Relaxed structures: Im-3m K(111) on I4/mcm CuAl2(110)

3 cells of K(111) on 7 of CuAl2(110), with [11-2] along [1-1-5]; the film is strained by −0.4% and −2.4% in the plane and +0.7% along its normal. The learned potential PET-MAD placed the film on the substrate, for up to three pairs of terminations. DFT then relaxed up to 6 Å on each side of the interface, with the rest of the substrate held and the rest of the film rigid, and the same atoms of each slab alone.

The interface (Al84Cu42K24), relaxed in r2SCAN+rVV10:
150
Lattice="-11.9781 4.2355 0 -9.5824 -8.4711 0 0 0 35.84" pbc="T T F"
Al -9.591 -7.723 6.504
Al -19.17 -4.974 6.502
Al -14.379 -4.974 6.502
Al -9.588 -4.974 6.502
Al -16.777 -3.487 6.504
Al -11.986 -3.487 6.504
Al -7.195 -3.487 6.504
Al -16.774 -0.738 6.502
Al -11.983 -0.738 6.502
Al -7.192 -0.738 6.502
Al -2.401 -0.738 6.502
Al -14.382 0.748 6.504
Al -9.591 0.748 6.504
Al -4.8 0.748 6.504
Al -11.982 -6.35 7.753
Al -7.191 -6.35 7.753
Al -14.378 -2.114 7.753
Al -9.587 -2.114 7.753
Al -4.796 -2.114 7.753
Al -11.982 2.121 7.753
Al -7.191 2.121 7.753
Cu -20.366 -4.23 8.638
Cu -17.971 -4.231 8.641
Cu -15.575 -4.23 8.638
Cu -13.18 -4.231 8.641
Cu -10.784 -4.23 8.638
Cu -8.389 -4.231 8.641
Cu -5.992 -4.23 8.638
Cu -15.576 0.005 8.641
Cu -13.179 0.005 8.638
Cu -10.784 0.005 8.641
Cu -8.388 0.005 8.638
Cu -5.993 0.005 8.641
Cu -3.597 0.005 8.638
Cu -1.202 0.005 8.641
Al -14.379 -6.348 9.341
Al -9.588 -6.348 9.341
Al -16.775 -2.112 9.341
Al -11.983 -2.112 9.341
Al -7.192 -2.112 9.341
Al -2.401 -2.112 9.341
Al -9.588 2.123 9.341
Al -16.771 -5.002 10.735
Al -11.98 -5.002 10.735
Al -7.189 -5.002 10.735
Al -19.168 -3.455 10.737
Al -14.377 -3.454 10.737
Al -9.586 -3.455 10.737
Al -4.794 -3.455 10.737
Al -14.376 -0.767 10.735
Al -9.585 -0.767 10.735
Al -4.793 -0.767 10.735
Al -11.981 0.781 10.737
Al -7.19 0.781 10.737
Al -2.399 0.781 10.737
Al -11.98 3.469 10.735
Al -14.374 -6.353 12.061
Al -9.582 -6.353 12.061
Al -16.769 -2.118 12.061
Al -11.978 -2.118 12.061
Al -7.187 -2.118 12.061
Al -2.396 -2.118 12.061
Al -9.582 2.118 12.061
Cu -20.361 -4.231 12.832
Cu -17.966 -4.229 12.829
Cu -15.574 -4.229 12.834
Cu -13.18 -4.23 12.826
Cu -10.779 -4.237 12.827
Cu -8.378 -4.237 12.829
Cu -5.984 -4.238 12.843
Cu -15.576 -0.002 12.841
Cu -13.184 -0.001 12.833
Cu -10.784 0.003 12.826
Cu -8.384 0.003 12.83
Cu -5.989 -0.002 12.828
Cu -3.594 -0.005 12.832
Cu -1.199 0 12.828
Al -11.981 -6.352 13.576
Al -19.156 -2.116 13.607
Al -14.383 -2.115 13.608
Al -9.58 -2.117 13.57
Al -4.791 -2.12 13.601
Al -11.982 2.119 13.585
Al -7.186 2.122 13.579
Al -9.587 -7.73 14.93
Al -19.161 -4.973 14.927
Al -14.379 -4.964 14.936
Al -9.579 -4.972 14.925
Al -11.979 -3.491 14.919
Al -7.17 -3.498 14.944
Al -11.986 -0.73 14.923
Al -7.189 -0.738 14.932
Al -2.394 -0.743 14.941
Al -9.577 0.742 14.931
Al -4.787 0.754 14.924
Al -16.768 -3.478 14.953
Al -16.77 -0.736 14.987
Al -14.388 0.735 14.955
Al -11.976 -6.351 16.24
Al -9.564 -2.11 16.226
Al -12.004 2.117 16.247
Al -7.184 2.13 16.239
Al -19.125 -2.112 16.285
Al -14.416 -2.114 16.286
Al -4.784 -2.119 16.269
Cu -20.371 -4.239 17.044
Cu -10.776 0.002 17.049
Cu -5.992 0.026 17.038
Cu -17.965 -4.235 17.069
Cu -15.573 -4.231 17.09
Cu -13.169 -4.233 17.054
Cu -10.781 -4.231 17.057
Cu -8.376 -4.23 17.05
Cu -5.985 -4.236 17.14
Cu -15.576 -0.005 17.144
Cu -13.186 0 17.067
Cu -8.384 0.011 17.098
Cu -3.589 0.017 17.059
Cu -1.197 0.004 17.094
Al -9.574 -6.335 17.423
Al -11.968 -2.102 17.398
Al -7.175 -2.102 17.441
Al -9.599 2.126 17.443
Al -14.357 -6.344 17.468
Al -2.416 -2.107 17.491
Al -16.777 -2.122 17.638
K -9.542 -2.619 19.745
K -7.188 2.275 19.741
K -12.045 1.564 19.776
K -11.89 -6.497 19.909
K -19.423 -2.98 19.914
K -14.1 -2.658 19.863
K -4.893 -1.247 19.856
K -16.831 -0.441 21.477
K -9.323 0.384 22.704
K -15.637 -4.957 23.633
K -13.613 2.321 23.594
K -8.899 -4.045 23.655
K -19.88 -3.615 24.924
K -12.693 -2.203 24.924
K -5.506 -0.791 24.924
K -11.896 -6.424 26.669
K -16.688 -0.777 26.669
K -9.501 0.635 26.669
K -15.89 -4.971 27.991
K -8.704 -3.559 27.991
K -13.495 2.089 27.991
K -19.894 -3.515 29.359
K -12.707 -2.103 29.359
K -5.52 -0.692 29.359

The strained slab of Im-3m K(111) alone (K24), relaxed in r2SCAN+rVV10:
24
Lattice="-11.9781 4.2355 0 -9.5824 -8.4711 0 0 0 24" pbc="T T F"
K -16.439 -5.626 6.812
K -8.797 -2.832 6.816
K -12.704 1.697 6.835
K -19.953 -3.166 8.166
K -13.056 -2.578 8.173
K -5.017 -0.975 8.232
K -11.879 -6.46 9.778
K -16.664 -0.822 9.8
K -9.456 0.569 9.866
K -15.894 -5.047 11.32
K -8.695 -3.634 11.319
K -13.483 2.021 11.314
K -19.886 -3.608 12.753
K -12.7 -2.196 12.753
K -5.513 -0.785 12.753
K -11.903 -6.417 14.498
K -16.694 -0.77 14.498
K -9.507 0.642 14.498
K -15.897 -4.964 15.82
K -8.71 -3.552 15.82
K -13.501 2.095 15.82
K -19.9 -3.509 17.188
K -12.713 -2.097 17.188
K -5.526 -0.685 17.188
